Relaxed structures from a DFT study of atomic F adsorbed on Si/Ti-terminated Ti5Si3(0001)

They can include metastable forms and reference structures, such as a clean host or a free molecule. Learned potentials proposed many of the starting structures, and made any amorphous part.

A slab (FSi36Ti54, net moment 0.6 μB), relaxed in rev-vdW-DF2 with the first 48 atoms held:
91
Lattice="12.894 0 0 -6.447 11.1665 0 0 0 22.5" pbc="T T F"
Si 6.447 0.807 6
Si 2.525 1.458 6
Si 10.369 1.458 6
Ti 0 1.858 6
Ti 4.838 2.793 6
Ti 8.056 2.793 6
Si 0 4.529 6
Si 3.922 5.18 6
Si 8.972 5.18 6
Ti 6.447 5.58 6
Ti -1.609 6.515 6
Ti 1.609 6.515 6
Si 6.447 8.251 6
Si -2.525 8.902 6
Si 2.525 8.902 6
Ti 0 9.303 6
Ti -4.838 10.237 6
Ti 4.838 10.237 6
Ti 4.298 0 7.276
Ti 8.596 0 7.276
Ti -2.149 3.722 7.276
Ti 2.149 3.722 7.276
Ti -4.298 7.444 7.276
Ti 4.298 7.444 7.276
Ti 1.609 0.929 8.552
Ti 11.285 0.929 8.552
Ti 6.447 1.864 8.552
Si 3.922 2.264 8.552
Si 8.972 2.264 8.552
Si 0 2.915 8.552
Ti 4.838 4.651 8.552
Ti 8.056 4.651 8.552
Ti 0 5.586 8.552
Si -2.525 5.987 8.552
Si 2.525 5.987 8.552
Si 6.447 6.637 8.552
Ti -1.609 8.373 8.552
Ti 1.609 8.373 8.552
Ti 6.447 9.308 8.552
Si -3.922 9.709 8.552
Si 3.922 9.709 8.552
Si 0 10.36 8.552
Ti 4.298 0 9.829
Ti 8.596 0 9.829
Ti -2.149 3.722 9.829
Ti 2.149 3.722 9.829
Ti -4.298 7.444 9.829
Ti 4.298 7.444 9.829
Si 6.447 0.77 11.117
Si 2.569 1.483 11.124
Si 10.324 1.483 11.123
Ti 0 1.83 11.08
Ti 4.875 2.815 11.057
Ti 8.018 2.815 11.056
Si 0 4.501 11.081
Si 3.889 5.199 11.118
Si 9.004 5.198 11.117
Ti 6.447 5.537 11.057
Ti -1.579 6.533 11.085
Ti 1.578 6.533 11.084
Si 6.447 8.2 11.123
Si -2.55 8.916 11.082
Si 2.549 8.916 11.082
Ti 0 9.268 11.085
Ti -4.862 10.252 11.078
Ti 4.862 10.252 11.08
Ti -2.117 3.76 12.535
Ti 2.117 3.758 12.535
Ti -4.25 7.451 12.534
Ti 4.251 7.454 12.535
Ti -2.131 11.121 12.534
Ti 2.132 11.12 12.535
Ti 1.584 0.914 13.475
Ti 11.309 0.915 13.476
Ti 6.447 1.923 13.491
Si 3.87 2.234 13.537
Si 9.024 2.234 13.536
Ti 4.89 4.621 13.49
Ti 8.005 4.621 13.492
Ti 0.001 5.572 13.473
Si 6.447 6.698 13.538
Ti -1.62 8.379 13.473
Ti 1.622 8.38 13.474
Ti 6.448 9.338 13.475
Si 0 2.879 13.695
Si -2.501 6 13.697
Si 2.502 6 13.693
Si -3.952 9.726 13.691
Si 3.953 9.727 13.695
Si 0 10.332 13.697
F 6.447 3.722 14.596

A slab (FSi36Ti54, net moment 1.4 μB), relaxed in rev-vdW-DF2 with the first 48 atoms held:
91
Lattice="12.894 0 0 -6.447 11.1665 0 0 0 22.5" pbc="T T F"
Si 6.447 0.807 6
Si 2.525 1.458 6
Si 10.369 1.458 6
Ti 0 1.858 6
Ti 4.838 2.793 6
Ti 8.056 2.793 6
Si 0 4.529 6
Si 3.922 5.18 6
Si 8.972 5.18 6
Ti 6.447 5.58 6
Ti -1.609 6.515 6
Ti 1.609 6.515 6
Si 6.447 8.251 6
Si -2.525 8.902 6
Si 2.525 8.902 6
Ti 0 9.303 6
Ti -4.838 10.237 6
Ti 4.838 10.237 6
Ti 4.298 0 7.276
Ti 8.596 0 7.276
Ti -2.149 3.722 7.276
Ti 2.149 3.722 7.276
Ti -4.298 7.444 7.276
Ti 4.298 7.444 7.276
Ti 1.609 0.929 8.552
Ti 11.285 0.929 8.552
Ti 6.447 1.864 8.552
Si 3.922 2.264 8.552
Si 8.972 2.264 8.552
Si 0 2.915 8.552
Ti 4.838 4.651 8.552
Ti 8.056 4.651 8.552
Ti 0 5.586 8.552
Si -2.525 5.987 8.552
Si 2.525 5.987 8.552
Si 6.447 6.637 8.552
Ti -1.609 8.373 8.552
Ti 1.609 8.373 8.552
Ti 6.447 9.308 8.552
Si -3.922 9.709 8.552
Si 3.922 9.709 8.552
Si 0 10.36 8.552
Ti 4.298 0 9.829
Ti 8.596 0 9.829
Ti -2.149 3.722 9.829
Ti 2.149 3.722 9.829
Ti -4.298 7.444 9.829
Ti 4.298 7.444 9.829
Si 6.449 0.77 11.087
Si 2.565 1.484 11.113
Si 10.342 1.473 11.092
Ti 0.003 1.829 11.087
Ti 4.877 2.809 11.061
Ti 8.037 2.804 11.063
Si -0.007 4.501 11.084
Si 9.004 5.197 11.087
Ti 6.453 5.538 11.061
Ti -1.585 6.535 11.08
Ti 1.571 6.537 11.07
Si 6.445 8.203 11.112
Si -2.555 8.92 11.085
Si 2.545 8.922 11.084
Ti -0.005 9.272 11.08
Ti 4.865 10.25 11.087
Ti -4.868 10.255 11.081
Si 3.886 5.201 11.188
Ti -2.146 3.728 12.535
Ti 2.096 3.734 12.534
Ti -4.278 7.446 12.529
Ti 4.262 7.484 12.534
Ti -2.14 11.149 12.529
Ti 2.145 11.161 12.535
Ti 6.434 1.885 13.446
Ti 8.032 4.652 13.447
Ti 1.61 0.933 13.484
Ti 11.262 0.942 13.474
Ti -0.018 5.559 13.474
Ti -1.625 8.383 13.468
Ti 1.624 8.403 13.474
Ti 6.444 9.305 13.484
Si 3.914 2.271 13.569
Si 2.457 6.026 13.63
Si 6.438 6.641 13.57
Si 8.933 2.287 13.651
Si -0.017 2.869 13.702
Si -2.502 6.004 13.675
Si -3.957 9.729 13.677
Si 3.954 9.747 13.702
Si -0.003 10.332 13.676
Ti 4.77 4.691 13.879
F 4.766 4.691 15.671
